Relaxed point defects in ZnMg2TeS2 (Cmc21)

Each is one defect in a periodic cell, named by the atoms that it adds and removes. Nearby atoms may have rearranged, and its site needn't be the most stable one. Unless it was free, the lattice is the bulk crystal's, which may come from another functional.

Cu in place of one Zn atom (CuMg16S16Te8Zn7, charge +1, atomic moments summing to 1.4 μB), relaxed in r2SCAN:
48
Lattice="0 7.1603 -6.7603 0 7.1603 6.7603 12.2281 0 0" pbc="T T T"
Mg 2.24 9.62 -3.583
Mg 9.976 9.627 -3.587
Mg 3.919 6.065 -3.539
Mg 8.302 6.068 -3.543
Zn -0.001 5.839 -3.23
Zn 6.112 9.353 -3.245
S 2.003 4.773 -2.643
S 10.218 4.779 -2.644
S 4.082 8.333 -2.617
S 8.141 8.334 -2.618
Te 6.11 4.721 -2.516
Te 12.222 8.357 -2.532
Mg 3.962 1.068 -0.195
Mg 8.244 1.08 -0.195
Mg 2.201 4.688 -0.176
Mg 10.01 4.694 -0.179
Mg 3.875 8.268 -0.159
Mg 8.334 8.277 -0.158
Mg 2.254 11.846 -0.186
Mg 9.961 11.851 -0.188
Zn 6.108 4.975 0.104
Zn 12.227 8.606 0.093
Zn 6.111 12.112 0.111
Cu 12.219 1.563 0.255
S 2.051 2.357 0.691
S 10.16 2.363 0.688
S 4.071 5.983 0.739
S 8.143 5.989 0.738
S 2.001 9.601 0.792
Te 6.102 9.579 0.849
S 10.22 9.603 0.786
S 4.097 13.141 0.763
S 8.122 13.149 0.761
Te 12.223 13.264 0.806
Te 6.099 2.451 0.886
Te 12.219 6.073 0.891
Mg 3.92 6.057 3.194
Mg 8.305 6.061 3.192
Mg 9.986 9.656 3.247
Mg 2.231 9.648 3.25
Zn -0.001 5.683 3.519
Zn 6.11 9.36 3.47
S 2.039 4.735 4.113
S 10.183 4.738 4.113
S 4.093 8.325 4.118
S 8.128 8.328 4.116
Te 6.111 4.729 4.245
Te 12.219 8.252 4.356

Cu in place of one Zn atom (CuMg16S16Te8Zn7, charge +3), loosely relaxed in r2SCAN:
48
Lattice="0 7.1603 -6.7603 0 7.1603 6.7603 12.2281 0 0" pbc="T T T"
Mg 3.925 6.049 -3.472
Mg 8.258 6.097 -3.463
Mg 9.815 9.647 -3.51
Mg 2.229 9.559 -3.445
Zn 6.059 9.339 -3.191
S 1.986 4.706 -2.687
Zn 12.169 5.708 -2.686
Te 12.127 8.277 -2.682
S 10.131 4.726 -2.607
Te 6.101 4.691 -2.458
S 4.061 8.295 -2.539
S 8.061 8.332 -2.514
Mg 3.044 11.475 -0.499
Mg 3.941 0.992 -0.235
Mg 2.249 4.686 -0.247
Mg 9.831 4.697 -0.151
Mg 9.706 11.627 -0.249
Mg 8.215 1.084 -0.123
Mg 3.944 8.146 -0.103
Mg 8.284 8.226 -0.077
Zn 0.009 8.546 -0.018
Zn 6.112 4.901 0.153
Zn 6.195 12.153 0.261
S 2.037 9.561 0.624
Te 12.182 5.954 0.722
Cu 12.144 2.171 0.804
S 2.07 2.397 0.806
S 9.999 2.48 0.821
S 4.07 5.899 0.767
S 8.059 5.992 0.846
S 10.246 9.533 0.8
S 4.132 13.134 0.847
S 8.231 13.155 0.837
Te 6.022 2.398 0.945
Te 6.1 9.604 0.922
Mg 2.37 9.671 3.042
Mg 3.889 6.058 3.178
Mg 9.824 9.658 3.238
Zn 12.162 5.516 3.305
Mg 8.205 6.038 3.277
Zn 6.114 9.343 3.539
Te 0.028 8.218 3.867
S 1.994 4.717 4.081
S 4.081 8.317 4.102
S 10.152 4.752 4.158
S 8.097 8.288 4.202
Te 6.003 4.698 4.377
Te 0.769 7.344 6.348

Cu in place of one Zn atom (CuMg16S16Te8Zn7, charge +2, atomic moments summing to 0.7 μB), loosely relaxed in r2SCAN:
48
Lattice="0 7.1603 -6.7603 0 7.1603 6.7603 12.2281 0 0" pbc="T T T"
Mg 3.938 6.027 -3.514
Mg 8.265 6.024 -3.514
Mg 2.335 9.559 -3.541
Mg 9.873 9.561 -3.54
Zn 6.109 9.314 -3.217
Te 12.217 8.277 -2.657
S 2.038 4.683 -2.647
S 10.17 4.685 -2.647
S 4.112 8.266 -2.557
S 8.101 8.263 -2.556
Te 6.1 4.655 -2.469
Zn 12.219 5.698 -2.524
Mg 2.284 11.865 -0.28
Mg 9.928 11.872 -0.286
Mg 3.97 1.04 -0.157
Mg 8.231 1.039 -0.159
Mg 2.346 4.658 -0.194
Mg 9.858 4.66 -0.195
Te 12.213 13.945 -0.169
Mg 3.887 8.286 -0.114
Mg 8.323 8.293 -0.114
Zn 12.219 8.594 0.014
Zn 6.11 4.978 0.141
Zn 6.108 12.081 0.163
Te 12.219 5.962 0.619
Cu 12.21 2.027 0.736
S 2.136 2.418 0.775
S 10.06 2.42 0.774
S 4.095 6.013 0.777
S 8.117 6.022 0.778
S 1.959 9.643 0.757
S 10.253 9.648 0.754
S 4.065 13.114 0.79
S 8.146 13.115 0.79
Te 6.101 2.443 0.919
Te 6.104 9.577 0.916
Zn 12.223 5.441 3.193
Mg 3.935 6.012 3.212
Mg 8.267 6.011 3.212
Mg 2.284 9.584 3.217
Mg 9.922 9.587 3.214
Zn 6.105 9.306 3.524
S 2.025 4.668 4.043
S 10.187 4.673 4.036
Te 12.218 7.978 4.094
S 4.085 8.27 4.159
S 8.124 8.269 4.158
Te 6.1 4.677 4.3

Cu in place of one Zn atom (CuMg32S32Te16Zn15, charge -1), relaxed in r2SCAN:
96
Lattice="12.2281 -7.1603 0 -12.2281 -7.1603 0 0 -7.1603 -13.5206" pbc="T T T"
Cu -0.002 -20.011 -13.372
Zn -6.12 -16.521 -13.401
Zn 6.12 -16.522 -13.401
Zn -0.001 -12.938 -13.394
S -2.031 -19.075 -12.754
S 2.031 -19.075 -12.755
S -8.145 -15.504 -12.766
S -4.088 -15.5 -12.769
S 4.088 -15.5 -12.77
S 8.145 -15.505 -12.766
S -2.033 -11.925 -12.761
S 2.032 -11.926 -12.762
Te 0 -15.474 -12.656
Te -6.118 -11.905 -12.666
Te 6.117 -11.905 -12.666
Te 0.001 -8.24 -12.664
Mg -3.898 -15.413 -10.315
Mg 3.896 -15.413 -10.315
Mg -10.03 -11.829 -10.343
Mg -2.212 -11.825 -10.307
Mg 2.209 -11.825 -10.307
Mg 10.026 -11.828 -10.342
Mg -3.89 -8.24 -10.314
Mg 3.888 -8.24 -10.314
Zn -0.001 -8.557 -10.083
Zn -0.001 -15.698 -10.032
Zn -6.121 -12.118 -10.039
Zn 6.118 -12.118 -10.039
S -2.03 -16.713 -9.379
S 2.027 -16.714 -9.379
S -8.147 -13.13 -9.381
S -4.089 -13.138 -9.386
S 4.086 -13.138 -9.386
S 8.143 -13.13 -9.38
S -2.035 -9.559 -9.373
S 2.033 -9.559 -9.374
Te -0.002 -13.155 -9.275
Te -6.112 -9.573 -9.287
Te 6.11 -9.572 -9.287
Te -0.002 -6.006 -9.275
Mg -3.901 -13.229 -6.927
Mg 3.899 -13.229 -6.927
Mg -10.022 -9.65 -6.927
Mg -2.209 -9.649 -6.92
Mg 2.207 -9.649 -6.921
Mg 10.021 -9.65 -6.926
Mg -3.897 -6.066 -6.928
Mg 3.895 -6.065 -6.929
Zn -6.116 -9.355 -6.656
Zn 6.113 -9.354 -6.656
Zn -0.002 -5.774 -6.664
Zn -0.002 -12.945 -6.635
S -2.034 -11.922 -6.004
S 2.031 -11.923 -6.005
S -8.145 -8.342 -6
S -4.087 -8.34 -6.002
S 4.085 -8.339 -6.002
S 8.143 -8.342 -5.999
S -2.031 -4.76 -5.991
S 2.028 -4.761 -5.992
Te -0.001 -15.485 -5.902
Te -6.117 -11.898 -5.905
Te 6.115 -11.897 -5.905
Te -0.001 -8.316 -5.887
Mg -2.166 -11.853 -3.526
Mg 2.165 -11.853 -3.527
Mg -3.898 -8.256 -3.538
Mg 3.898 -8.256 -3.539
Mg -8.34 -8.243 -3.533
Mg 8.339 -8.243 -3.532
Mg -2.211 -4.661 -3.532
Mg 2.21 -4.662 -3.532
Zn -6.105 -12.115 -3.266
Zn 6.105 -12.115 -3.266
Zn 0 -8.544 -3.255
Zn 0 -15.643 -3.247
S -4.085 -13.13 -2.621
S 4.084 -13.13 -2.622
S -10.206 -9.555 -2.615
S -2.03 -9.556 -2.618
S 2.03 -9.557 -2.619
S 10.205 -9.554 -2.615
S -4.09 -5.977 -2.627
S 4.089 -5.976 -2.627
Te 0 -13.16 -2.45
Te -6.119 -9.575 -2.519
Te 6.118 -9.575 -2.519
Te -0.001 -5.998 -2.511
Mg -8.378 -6.054 -0.151
Mg -3.903 -6.068 -0.163
Mg 3.903 -6.068 -0.164
Mg 8.377 -6.055 -0.15
Mg -2.207 -9.687 -0.146
Mg 2.207 -9.687 -0.147
Mg -2.161 -2.465 -0.137
Mg 2.161 -2.466 -0.138

Cu in place of one Zn atom (CuMg32S32Te16Zn15, atomic moments summing to 0.7 μB), relaxed in r2SCAN:
96
Lattice="12.2281 -7.1603 0 -12.2281 -7.1603 0 0 -7.1603 -13.5206" pbc="T T T"
Zn -6.11 -16.522 -13.41
Zn 6.112 -16.521 -13.41
Zn 0.001 -12.941 -13.417
Cu 0 -20.056 -13.326
S -2.034 -19.08 -12.796
S 2.035 -19.082 -12.793
S -8.138 -15.506 -12.772
S -4.087 -15.499 -12.766
S 4.089 -15.499 -12.765
S 8.14 -15.506 -12.774
S -2.025 -11.923 -12.773
S 2.027 -11.924 -12.773
Te 0.002 -8.285 -12.758
Te 0.001 -15.474 -12.662
Te -6.102 -11.9 -12.664
Te 6.102 -11.901 -12.664
Mg 10.007 -11.82 -10.351
Mg -3.9 -15.412 -10.309
Mg 3.9 -15.412 -10.308
Mg -10.006 -11.82 -10.348
Mg -2.211 -11.836 -10.317
Mg 2.212 -11.836 -10.317
Mg -3.903 -8.252 -10.318
Mg 3.905 -8.252 -10.316
Zn 0.002 -8.501 -10.073
Zn 0.001 -15.698 -10.036
Zn -6.106 -12.122 -10.034
Zn 6.108 -12.122 -10.034
S -2.025 -16.717 -9.384
S 2.026 -16.717 -9.383
S -8.141 -13.137 -9.399
S -4.078 -13.138 -9.376
S 4.08 -13.137 -9.376
S 8.143 -13.137 -9.4
S -2.012 -9.553 -9.413
S 2.014 -9.554 -9.412
Te 0 -13.159 -9.268
Te -6.112 -9.582 -9.284
Te 6.113 -9.583 -9.283
Te 0 -5.981 -9.31
Mg -3.892 -13.242 -6.916
Mg 3.891 -13.241 -6.916
Mg -10.013 -9.662 -6.929
Mg -2.202 -9.667 -6.94
Mg 2.202 -9.668 -6.939
Mg 10.013 -9.663 -6.931
Mg -3.901 -6.085 -6.945
Mg 3.901 -6.086 -6.943
Zn -6.108 -9.379 -6.653
Zn 6.107 -9.382 -6.652
Zn -0.001 -5.797 -6.68
Zn 0 -12.952 -6.647
S -2.017 -11.935 -5.969
S 2.017 -11.936 -5.967
S -8.137 -8.359 -6.008
S -4.078 -8.36 -6.017
S 4.078 -8.361 -6.015
S 8.137 -8.361 -6.009
S -2.027 -4.78 -6.021
S 2.026 -4.78 -6.02
Te 0 -15.486 -5.879
Te -6.115 -11.918 -5.905
Te 6.115 -11.919 -5.904
Te 0.001 -8.329 -5.906
Mg -8.319 -8.267 -3.552
Mg -3.897 -8.271 -3.557
Mg 3.897 -8.271 -3.555
Mg 8.318 -8.268 -3.554
Mg -2.222 -4.702 -3.566
Mg 2.221 -4.702 -3.566
Mg -2.207 -11.854 -3.499
Mg 2.206 -11.855 -3.497
Zn 0 -15.777 -3.253
Zn -6.111 -12.131 -3.275
Zn 6.109 -12.131 -3.274
Zn 0.002 -8.545 -3.273
S -4.092 -13.159 -2.625
S 4.091 -13.158 -2.622
S -10.182 -9.596 -2.64
S -2.022 -9.568 -2.625
S 2.023 -9.57 -2.623
S 10.182 -9.595 -2.64
S -4.09 -5.998 -2.634
S 4.089 -5.997 -2.634
Te -6.107 -9.596 -2.524
Te 6.107 -9.597 -2.523
Te -0.001 -6.006 -2.531
Te -0.002 -13.265 -2.406
Mg -2.214 -9.656 -0.159
Mg 2.214 -9.658 -0.156
Mg -8.331 -6.064 -0.158
Mg -3.9 -6.072 -0.174
Mg 3.901 -6.073 -0.174
Mg 8.331 -6.064 -0.161
Mg -2.224 -2.496 -0.181
Mg 2.227 -2.496 -0.18
